Relaxed structures from a DFT study of an O vacancy near the interface of amorphous HfO2 on amorphous In3GaZn2O8

They can include metastable forms and reference structures, such as a clean host or a free molecule. Learned potentials proposed many of the starting structures, and made any amorphous part.

A periodic cell (Ga10Hf40In30O159Zn20, charge +2), relaxed in r2SCAN:
259
Lattice="11 0 0 0 11 0 0 0 26.6804" pbc="T T T"
O 7.988 0.942 0.014
O 4.09 5.794 0.208
In 1.744 9.332 0.261
O 5.073 0.044 0.583
Ga 0.864 4.13 0.731
O 3.504 8.335 0.755
O 10.501 5.413 0.88
In 9.664 1.875 0.968
Zn 5.055 1.916 1.142
O 0.462 7.792 1.095
O 6.972 5.382 1.415
Zn 6.934 7.483 1.437
O 7.382 9.623 1.481
O 8.894 7.378 1.583
In 9.66 9.41 1.812
O 0.589 2.655 1.891
O 0.739 10.218 1.927
O 1.929 5.056 2.022
In 1.859 0.988 2.103
In 3.663 6.496 2.106
In 4.843 9.56 2.059
Zn 7.244 0.421 2.268
In 8.875 5.287 2.31
O 3.567 2.191 2.449
Ga 0.746 6.488 2.409
O 9.252 0.407 2.477
O 6.438 2.284 2.532
Zn 5.973 4.131 2.45
O 9.141 3.221 2.735
O 5.377 7.625 2.733
O 3.136 10.449 3.025
Zn 3.036 3.824 3.335
O 2.143 7.349 3.293
O 4.617 5.033 3.437
O 10.516 5.916 3.648
O 5.82 10.748 3.57
Zn 4.304 0.928 3.85
In 1.574 9.242 3.77
O 10.305 9.09 3.902
Zn 7.781 2.429 3.973
In 10.991 3.456 3.959
O 0.714 1.31 4.217
O 7.894 5.624 4.211
In 9.98 0.14 4.52
In 5.781 6.583 4.648
In 9.249 7.376 4.668
O 1.861 3.9 4.838
O 7.289 8.105 4.822
O 8.044 0.693 4.947
In 6.669 9.946 5.338
O 3.527 1.398 5.486
O 9.786 3.656 5.62
O 7.052 3.086 5.667
O 3.873 6.888 5.713
Ga 8.078 4.649 5.833
O 1.887 9.177 5.824
In 1.563 1.324 6.199
In 2.626 5.254 6.238
O 6.317 5.491 6.332
O 4.76 9.706 6.339
O 10.746 0.076 6.498
O 9.882 7.975 6.543
Ga 3.415 8.429 6.596
Zn 5.489 3.566 6.842
Ga 4.254 0.413 6.88
In 7.636 1.432 6.96
Zn 0.322 9.186 6.962
O 7.51 10.352 7.198
O 5.576 1.551 7.402
O 8.815 5.34 7.416
O 0.995 5.568 7.43
O 3.817 4.184 7.502
In 10.56 4.004 7.652
O 2.713 0.348 7.855
O 0.864 2.32 7.918
Ga 9.137 7.079 7.923
O 9.095 2.322 8.071
Zn 6.419 6.03 8.14
O 2.977 8.068 8.395
In 10.341 0.582 8.534
O 7.534 7.561 8.732
O 6.353 4.044 8.765
O 0.522 9.736 8.857
Zn 1.415 6.686 8.963
In 7.052 9.672 9.079
O 10.406 7.032 9.27
Zn 5.427 1.297 9.404
Zn 2.123 2.002 9.368
In 4.349 4.417 9.549
In 2.633 9.899 9.453
O 4.955 10.354 9.549
O 7.293 1.161 9.682
In 8.025 3.338 9.737
O 9.079 10.023 9.707
O 10.04 4.247 9.775
O 5.314 6.382 9.757
O 4.002 2.412 9.903
O 2.667 5.61 10.173
Ga 10.505 8.784 10.243
O 10.457 1.198 10.488
O 2.313 0.47 10.74
In 3.723 7.339 10.686
O 1.371 7.93 10.714
Ga 9.779 5.903 10.758
In 6.973 7.049 11.021
O 7.984 5.252 11.137
O 6.641 9.085 11.146
In 8.559 0.556 11.226
O 1.648 2.954 11.164
O 9.142 7.647 11.312
Ga 5.139 10.113 11.497
In 10.612 3.027 11.583
O 3.551 9.146 11.622
O 8.507 2.682 11.741
Zn 0.748 0.336 11.814
In 3.566 1.899 11.952
In 2.031 4.796 12.043
O 10.808 9.638 12.038
O 4.032 4.045 12.079
O 10.858 5.238 12.144
O 5.433 0.825 12.207
O 5.229 6.8 12.463
In 1.312 8.271 12.782
Zn 8.116 4.232 12.867
O 8.081 10.696 13.016
O 10.744 1.418 13.125
In 9.095 8.766 13.084
Ga 4.966 5.127 13.188
O 2.205 6.403 13.435
O 2.592 0.945 13.575
O 6.42 4.137 13.678
O 5.225 9.837 13.797
O 1.157 3.815 13.87
O 10.639 7.509 13.92
O 7.649 7.646 14.005
Zn 5.78 7.974 13.975
Hf 6.376 0.381 14.185
Hf 0.057 5.577 14.34
Zn 3.339 10.275 14.265
O 9.264 4.56 14.383
Hf 1.089 1.966 14.613
Zn 9.727 0.6 14.666
O 2.23 8.706 14.651
O 5.162 1.929 14.88
O 4.354 5.271 14.966
O 8.053 0.225 15.415
Hf 3.059 6.885 15.361
O 0.427 10.847 15.365
Zn 8.328 6.746 15.514
Hf 5.901 3.875 15.624
O 10.39 2.351 15.69
O 4.822 7.938 15.697
O 1.505 5.658 15.933
O 2.387 2.384 16.159
O 10.014 5.951 16.235
O 7.518 2.708 16.27
O 7.034 5.392 16.301
O 3.067 10.66 16.258
Hf 9.242 3.852 16.386
O 5.815 10.945 16.367
Hf 4.166 1.287 16.555
Hf 1.328 9.661 16.651
O 7.59 7.911 17.04
O 4.788 3.225 17.177
O 2.32 7.736 17.186
Hf 5.737 8.938 17.183
Hf 7.814 0.864 17.316
O 10.72 8.257 17.415
O 0.03 4.084 17.65
Hf 0.584 6.403 17.625
O 9.461 10.646 17.704
Hf 1.865 3.307 17.855
O 8.575 4.609 18.207
O 9.244 2.041 18.294
Hf 7.04 5.979 18.273
Hf 8.984 8.766 18.366
O 5.292 7.382 18.452
O 7.185 9.956 18.518
O 1.284 10.625 18.476
O 3.388 1.891 18.563
O 4.468 9.848 18.594
O 6.388 1.409 18.771
O 2.193 5.066 18.789
O 0.916 2.096 19.133
O 5.888 4.686 19.097
Hf 10.483 0.537 19.25
Hf 5.179 2.873 19.25
Hf 9.922 3.641 19.476
O 10.625 5.893 19.522
O 8.267 7.14 19.508
Hf 3.717 8.114 19.572
O 1.58 7.704 19.809
Hf 2.53 0.653 20.003
O 9.985 9.489 20.046
Hf 5.924 10.614 20.035
O 4.525 0.973 20.644
Hf 1.477 5.755 20.621
O 9.851 1.889 20.75
O 8.492 4.425 20.755
O 2.758 9.743 20.792
O 3.693 6.531 20.859
O 0.722 0.207 21.011
O 0.37 4.003 21.026
O 5.09 8.984 21.009
Hf 9.21 6.32 21.146
O 5.536 3.201 21.235
Hf 0.733 9.095 21.185
O 7.316 10.785 21.406
O 2.442 2.089 21.581
O 0.028 6.999 21.896
Hf 0.43 2.166 22.035
O 8.109 7.706 22.111
Hf 7.244 3.818 22.245
O 6.231 5.541 22.418
O 2.084 5.548 22.504
Hf 4.307 2.133 22.601
Hf 8.334 9.645 22.611
Hf 4.214 5.905 22.714
Hf 3.896 9.282 22.685
O 2.007 8.539 22.807
O 10.338 9.466 22.793
O 8.651 5.376 23.118
O 4.264 0.141 23.165
O 8.783 2.763 23.313
O 4.041 4.045 23.431
O 6.198 2.467 23.519
O 5.006 7.7 23.465
O 0.774 0.686 23.738
Hf 1.231 6.89 23.741
O 0.416 3.229 23.778
Hf 7.201 6.811 23.868
O 8.744 0.043 24.204
O 7.462 8.823 24.239
Hf 9.728 4.183 24.544
O 3.358 1.979 24.643
O 3.023 6.375 24.578
Hf 10.591 10.303 24.695
Hf 7.603 1.74 24.759
O 10.891 5.923 24.886
O 3.647 9.331 24.937
O 6.195 0.208 24.977
O 5.668 5.77 24.96
O 0.618 8.502 25.227
Hf 1.239 1.94 25.291
Hf 4.181 0.221 25.361
Hf 3.944 4.235 25.493
O 8.345 6.386 25.523
O 8.132 3.526 25.651
Hf 4.437 7.478 25.691
Hf 7.354 9.918 26.092
O 10.904 0.605 26.201
O 10.651 3.138 26.171
O 2.172 3.653 26.204
O 9.36 9.218 26.248
Zn 6.823 4.789 26.276
O 5.332 3.214 26.44
Hf 10.038 7.148 26.366
O 6.142 8.238 26.404
O 2.42 0.419 26.56

A periodic cell (Ga10Hf40In30O159Zn20), relaxed in r2SCAN:
259
Lattice="11 0 0 0 11 0 0 0 26.6804" pbc="T T T"
O 4.09 5.714 0.188
In 1.72 9.257 0.284
O 5.022 10.983 0.56
Ga 0.821 4.088 0.724
O 3.498 8.259 0.731
O 10.431 5.339 0.826
In 9.599 1.831 0.965
Zn 5.033 1.88 1.118
O 0.474 7.68 1.056
O 6.926 5.32 1.402
Zn 6.91 7.437 1.433
O 7.356 9.603 1.446
O 8.867 7.334 1.527
O 0.535 2.596 1.836
In 9.626 9.365 1.82
O 0.703 10.147 1.907
O 1.899 5.004 2.014
In 3.657 6.424 2.099
In 4.807 9.509 2.072
In 1.789 0.943 2.163
In 8.844 5.254 2.297
Zn 7.224 0.344 2.361
O 3.526 2.151 2.411
Ga 0.75 6.451 2.435
O 9.22 0.364 2.468
O 6.394 2.22 2.522
Zn 5.976 4.089 2.532
O 9.095 3.185 2.719
O 5.367 7.571 2.713
O 3.105 10.405 3.022
O 2.151 7.313 3.292
Zn 3.009 3.757 3.372
O 4.577 4.985 3.461
O 10.496 5.855 3.635
O 5.79 10.676 3.59
Zn 4.303 0.908 3.814
In 1.558 9.198 3.826
O 10.286 9.033 3.895
Zn 7.762 2.395 3.971
In 10.942 3.446 3.96
O 0.689 1.304 4.191
O 7.852 5.586 4.192
In 9.978 0.09 4.539
In 5.754 6.559 4.663
In 9.235 7.342 4.703
O 8.029 0.659 4.945
O 1.831 3.823 4.89
O 7.265 8.064 4.859
O 3.536 1.412 5.449
In 6.664 9.91 5.385
O 9.756 3.665 5.644
O 7.028 3.065 5.657
Ga 8.052 4.636 5.835
O 3.874 6.869 5.754
O 1.89 9.113 5.88
In 1.558 1.442 6.176
In 2.606 5.237 6.249
O 6.296 5.456 6.347
O 4.754 9.706 6.394
O 10.772 0.111 6.517
O 9.865 8.011 6.567
Ga 3.429 8.407 6.644
Ga 4.244 0.436 6.849
Zn 5.469 3.554 6.846
In 7.64 1.432 6.953
Zn 0.318 9.213 6.99
O 7.518 10.355 7.239
O 5.574 1.547 7.421
O 8.78 5.366 7.424
O 0.975 5.587 7.441
O 3.789 4.153 7.52
In 10.528 4.03 7.669
O 2.711 0.43 7.841
O 0.846 2.362 7.947
Ga 9.111 7.109 7.935
O 9.071 2.331 8.108
Zn 6.447 6.018 8.145
O 2.997 8.089 8.47
In 10.355 0.604 8.551
O 6.353 4.04 8.787
O 7.514 7.582 8.764
O 0.543 9.755 8.896
Zn 1.366 6.677 8.991
In 7.046 9.709 9.123
O 10.365 7.036 9.288
Zn 5.412 1.296 9.407
Zn 2.127 2.065 9.373
In 2.648 9.994 9.418
In 4.352 4.434 9.549
O 4.898 10.373 9.618
O 7.274 1.139 9.729
In 8.016 3.335 9.77
O 10.037 4.263 9.81
O 5.324 6.381 9.758
O 9.096 10.02 9.752
O 4.008 2.435 9.92
O 2.671 5.627 10.175
Ga 10.528 8.784 10.281
O 10.461 1.216 10.517
In 3.714 7.402 10.56
O 2.314 0.519 10.759
Ga 9.783 5.921 10.794
O 1.279 7.859 10.756
In 6.979 7.068 11.015
In 8.57 0.554 11.246
O 1.661 3.006 11.195
O 7.989 5.264 11.17
O 6.592 9.094 11.156
O 9.144 7.662 11.361
In 10.623 3.05 11.592
Ga 5.087 10.107 11.57
O 3.47 9.127 11.65
Zn 0.76 0.368 11.839
O 8.514 2.682 11.783
In 3.571 1.94 11.954
O 4.04 4.078 12.102
In 2.048 4.86 12.059
O 10.846 9.671 12.093
O 5.425 0.858 12.246
O 10.864 5.25 12.193
O 5.283 6.824 12.475
In 1.401 8.329 12.792
Zn 8.136 4.248 12.893
O 8.069 10.667 13.017
In 9.148 8.779 13.127
O 10.823 1.492 13.166
Ga 4.994 5.162 13.185
O 2.236 6.453 13.482
O 2.635 0.986 13.595
O 6.434 4.159 13.7
O 5.202 9.828 13.707
O 1.237 3.889 13.94
O 10.709 7.551 13.953
Zn 5.822 7.995 13.965
O 7.694 7.711 14.091
Hf 6.39 0.373 14.152
Zn 3.379 10.339 14.328
O 9.272 4.623 14.419
Hf 0.094 5.633 14.374
Zn 9.817 0.698 14.681
Hf 1.201 2.037 14.658
O 2.263 8.753 14.732
O 5.244 1.921 15.001
O 4.365 5.303 14.964
O 8.117 0.38 15.369
Hf 3.112 6.919 15.39
O 0.495 10.919 15.403
Hf 5.902 3.91 15.642
Zn 8.331 6.731 15.558
O 10.473 2.416 15.722
O 4.875 7.958 15.697
O 1.543 5.748 15.986
O 2.497 2.39 16.215
O 5.889 10.793 16.203
O 7.549 2.79 16.298
O 10.042 5.986 16.277
O 3.14 10.734 16.305
Hf 9.291 3.887 16.398
O 6.963 5.465 16.366
Hf 4.362 1.254 16.731
Hf 1.397 9.72 16.656
O 7.615 7.946 17.062
O 4.792 3.348 17.221
Hf 5.786 8.941 17.183
Hf 7.827 0.891 17.262
O 2.459 7.795 17.306
O 10.787 8.307 17.407
O 0.07 4.123 17.673
Hf 0.63 6.459 17.677
O 9.487 10.669 17.665
Hf 1.928 3.335 17.864
O 8.551 4.616 18.212
O 6.02 1.304 18.312
O 9.212 2.047 18.298
Hf 7.016 5.995 18.34
Hf 9.017 8.799 18.345
O 5.293 7.41 18.464
O 7.222 10.032 18.539
O 1.313 10.654 18.493
O 4.486 9.912 18.564
O 3.389 1.995 18.662
O 2.232 5.115 18.808
O 0.91 2.105 19.101
Hf 10.483 0.559 19.236
Hf 5.264 2.934 19.245
O 5.777 4.823 19.27
Hf 9.955 3.663 19.457
O 10.651 5.92 19.514
O 8.295 7.176 19.485
Hf 3.655 8.158 19.456
O 1.535 7.724 19.784
Hf 2.512 0.703 20.02
O 10.003 9.502 20.024
Hf 5.919 10.702 20.033
O 6.621 2.658 20.649
Hf 1.486 5.772 20.626
O 4.545 1.133 20.71
O 9.845 1.92 20.729
O 8.629 4.523 20.73
O 2.756 9.763 20.757
O 3.683 6.683 20.896
O 0.704 0.225 21.009
O 0.416 3.999 21.003
O 5.111 9.083 20.952
Hf 9.25 6.364 21.133
Hf 0.734 9.115 21.181
O 7.34 10.739 21.379
O 2.399 2.076 21.627
O 0.063 6.997 21.906
Hf 0.375 2.178 22.061
Hf 7.39 3.665 22.117
O 8.032 7.66 22.077
O 6.206 5.319 22.347
O 2.118 5.525 22.487
Hf 3.909 9.184 22.621
Hf 8.296 9.585 22.606
Hf 4.19 2.009 22.729
Hf 4.248 5.861 22.682
O 1.999 8.53 22.786
O 10.303 9.435 22.767
O 8.709 5.365 23.073
O 4.171 0.037 23.17
O 6.157 2.378 23.308
O 8.834 2.681 23.287
O 4.019 3.967 23.374
O 5.05 7.628 23.396
O 0.699 0.677 23.727
Hf 1.248 6.866 23.741
O 0.407 3.242 23.783
Hf 7.211 6.699 23.824
O 7.462 8.723 24.239
O 8.689 10.979 24.189
O 3.311 1.892 24.624
Hf 9.691 4.184 24.554
O 3.044 6.32 24.555
Hf 7.535 1.688 24.69
Hf 10.548 10.253 24.694
O 6.137 0.155 24.928
O 5.652 5.706 24.907
O 10.917 5.889 24.874
O 3.668 9.216 24.907
O 0.605 8.467 25.198
Hf 1.161 1.889 25.304
Hf 4.12 0.102 25.382
O 8.022 3.496 25.526
Hf 3.894 4.199 25.461
O 8.361 6.274 25.47
Hf 4.453 7.415 25.687
O 10.573 3.085 26.14
Hf 7.336 9.884 26.067
O 10.839 0.557 26.185
O 2.125 3.609 26.173
O 9.337 9.167 26.219
O 5.281 3.12 26.336
Zn 6.748 4.707 26.285
Hf 10.022 7.098 26.353
O 6.149 8.175 26.382
O 2.358 0.338 26.498
O 7.951 0.922 26.605

A periodic cell (Ga10Hf40In30O159Zn20, charge +2), relaxed in r2SCAN:
259
Lattice="11 0 0 0 11 0 0 0 26.6804" pbc="T T T"
O 7.914 0.892 -0.002
O 4.117 5.676 0.217
In 1.772 9.221 0.224
O 4.993 10.982 0.625
Ga 0.841 4.065 0.736
O 3.499 8.195 0.845
O 10.476 5.346 0.884
In 9.597 1.83 0.963
O 0.498 7.678 1.042
Zn 5.013 1.891 1.109
O 6.94 5.319 1.42
Zn 6.923 7.435 1.446
O 7.366 9.566 1.454
O 8.89 7.331 1.569
In 9.64 9.374 1.795
O 0.551 2.587 1.884
O 0.731 10.112 1.892
O 1.913 4.975 2.033
In 1.818 0.912 2.097
In 3.656 6.401 2.127
In 4.813 9.481 2.093
Zn 7.199 0.367 2.22
In 8.853 5.246 2.306
O 3.531 2.132 2.431
Ga 0.738 6.422 2.405
O 9.219 0.36 2.473
O 6.402 2.239 2.505
Zn 5.962 4.093 2.514
O 9.104 3.177 2.739
O 5.381 7.55 2.76
O 3.106 10.39 3.046
O 2.122 7.26 3.329
Zn 3.011 3.737 3.368
O 4.584 4.966 3.488
O 10.496 5.872 3.645
O 5.809 10.697 3.567
Zn 4.286 0.877 3.828
In 1.555 9.164 3.775
In 10.961 3.414 3.948
O 10.29 9.055 3.891
Zn 7.744 2.366 3.959
O 0.694 1.27 4.203
O 7.876 5.607 4.204
In 9.967 0.099 4.526
In 5.771 6.568 4.672
In 9.243 7.346 4.677
O 1.829 3.835 4.874
O 7.285 8.083 4.864
O 8.036 0.663 4.96
In 6.662 9.931 5.356
O 3.529 1.407 5.459
O 7.045 3.066 5.648
O 9.782 3.649 5.626
O 3.873 6.886 5.747
Ga 8.075 4.626 5.821
O 1.871 9.139 5.834
In 1.557 1.375 6.18
In 2.608 5.25 6.227
O 6.31 5.46 6.336
O 4.746 9.715 6.351
O 10.744 0.098 6.506
O 9.879 8 6.536
Ga 3.407 8.432 6.62
Zn 5.481 3.564 6.84
Ga 4.247 0.434 6.865
In 7.637 1.437 6.97
Zn 0.318 9.21 6.981
O 7.489 10.361 7.219
O 5.571 1.563 7.402
O 8.808 5.366 7.39
O 0.992 5.591 7.432
O 3.802 4.185 7.494
In 10.547 4.033 7.656
O 2.701 0.39 7.83
O 0.854 2.351 7.918
Ga 9.124 7.108 7.913
O 9.088 2.342 8.084
Zn 6.45 6.026 8.134
O 2.978 8.109 8.436
In 10.356 0.613 8.549
O 7.526 7.585 8.731
O 6.357 4.051 8.77
O 0.533 9.77 8.875
Zn 1.384 6.709 8.978
In 7.035 9.706 9.102
O 10.38 7.05 9.26
Zn 5.418 1.338 9.409
Zn 2.108 2.079 9.371
In 2.64 9.984 9.448
In 4.343 4.46 9.533
O 4.916 10.416 9.576
O 7.286 1.185 9.693
O 5.327 6.394 9.736
O 9.084 10.046 9.72
In 8.027 3.358 9.757
O 10.041 4.279 9.789
O 3.993 2.464 9.89
O 2.669 5.663 10.171
Ga 10.519 8.806 10.268
O 10.459 1.242 10.508
In 3.741 7.398 10.605
O 2.299 0.55 10.746
Ga 9.79 5.942 10.771
O 1.266 7.908 10.752
In 6.982 7.075 11.008
O 7.994 5.282 11.147
O 6.557 9.088 11.113
In 8.566 0.58 11.224
O 1.655 3.052 11.169
O 9.145 7.689 11.321
Ga 5.087 10.151 11.541
In 10.623 3.076 11.602
O 3.469 9.176 11.568
Zn 0.757 0.403 11.85
O 8.513 2.705 11.772
In 3.55 1.984 11.936
O 4.031 4.114 12.084
In 2.034 4.894 12.064
O 10.82 9.711 12.085
O 5.414 0.912 12.199
O 10.85 5.279 12.182
O 5.238 6.85 12.439
In 1.359 8.359 12.798
Zn 8.124 4.27 12.879
O 8.001 10.655 12.949
In 9.112 8.803 13.095
O 10.856 1.548 13.167
Ga 4.991 5.188 13.172
O 2.236 6.503 13.458
O 2.633 1.066 13.596
O 6.43 4.185 13.697
O 5.168 9.889 13.669
O 1.205 3.94 13.942
O 10.662 7.579 13.947
Zn 5.799 8.061 13.911
O 7.654 7.666 13.984
Hf 6.362 0.446 14.115
O 9.241 4.652 14.423
Hf 0.063 5.665 14.383
Zn 3.367 10.425 14.36
Zn 9.855 0.751 14.66
Hf 1.23 2.093 14.708
O 2.257 8.804 14.717
O 5.246 1.966 15.036
O 4.337 5.322 14.959
O 8.122 0.498 15.259
O 0.542 0.015 15.414
Hf 3.098 6.985 15.379
Zn 8.293 6.711 15.473
Hf 5.796 3.938 15.628
O 4.881 7.986 15.646
O 10.416 2.449 15.725
O 1.493 5.863 15.959
O 2.535 2.567 16.213
O 5.954 10.811 16.172
O 9.978 5.974 16.329
O 3.162 10.805 16.315
Hf 9.264 3.915 16.401
O 7.001 5.418 16.36
O 7.475 2.787 16.523
Hf 1.414 9.785 16.676
Hf 4.418 1.295 16.892
O 7.625 7.979 16.979
Hf 5.766 8.993 17.138
Hf 7.826 0.725 17.209
O 2.539 7.842 17.331
O 4.979 3.346 17.359
O 10.834 8.3 17.372
O 9.557 10.67 17.61
O 0.038 4.087 17.671
Hf 0.629 6.439 17.706
Hf 1.971 3.284 17.957
O 6.059 1.214 18.336
O 8.41 4.467 18.296
Hf 7.002 6.214 18.272
Hf 9.066 8.795 18.286
O 5.304 7.42 18.398
O 8.94 1.955 18.522
O 4.496 9.905 18.524
O 7.263 9.982 18.478
O 1.278 10.636 18.512
O 3.274 1.799 18.574
Hf 6.688 3.217 18.715
O 2.183 5.143 18.77
O 0.776 2.103 19.098
Hf 10.442 0.517 19.309
O 5.984 4.945 19.289
O 8.369 7.183 19.437
Hf 3.608 8.125 19.372
Hf 10.04 3.606 19.508
O 10.618 5.832 19.531
O 1.463 7.665 19.73
Hf 2.548 0.648 20.032
O 9.99 9.486 20
Hf 5.926 10.751 20.006
O 6.669 2.597 20.596
Hf 1.486 5.749 20.631
O 2.729 9.647 20.687
O 9.876 1.888 20.825
O 8.683 4.439 20.79
O 4.465 0.853 20.858
O 3.649 6.681 20.866
O 5.131 9.044 20.88
O 0.717 0.164 21.03
O 0.475 3.956 21.016
Hf 9.236 6.318 21.135
Hf 0.715 9.063 21.173
O 7.357 10.71 21.351
O 2.4 2.039 21.624
O 0.043 6.962 21.906
Hf 0.417 2.126 22.097
Hf 7.353 3.613 22.119
O 8.013 7.629 22.064
O 6.206 5.303 22.351
O 2.122 5.516 22.494
Hf 3.92 9.162 22.479
Hf 8.263 9.556 22.606
Hf 4.173 1.922 22.706
Hf 4.239 5.832 22.659
O 1.998 8.501 22.773
O 10.267 9.426 22.765
O 8.7 5.346 23.099
O 6.138 2.315 23.297
O 4.134 10.937 23.271
O 8.759 2.672 23.355
O 4.026 3.929 23.359
O 4.952 7.635 23.415
O 0.7 0.643 23.753
O 0.368 3.207 23.812
Hf 7.21 6.658 23.828
Hf 1.256 6.846 23.752
O 7.437 8.676 24.248
O 8.633 10.949 24.237
O 3.284 1.858 24.625
Hf 9.659 4.164 24.578
O 3.025 6.253 24.598
Hf 7.483 1.683 24.742
Hf 10.518 10.24 24.691
O 5.648 5.7 24.907
O 10.914 5.867 24.889
O 6.1 0.126 24.987
O 3.496 9.187 25.147
O 0.569 8.449 25.193
Hf 1.153 1.878 25.32
Hf 4.085 0.074 25.422
Hf 3.891 4.171 25.433
O 8.359 6.237 25.501
O 8.039 3.456 25.628
Hf 4.417 7.384 25.721
Hf 7.324 9.839 26.057
O 10.812 0.548 26.195
O 10.588 3.092 26.191
O 2.14 3.579 26.193
O 9.331 9.143 26.239
O 5.298 3.09 26.309
Zn 6.744 4.715 26.291
Hf 10.035 7.085 26.354
O 6.116 8.165 26.413
O 2.338 0.392 26.585
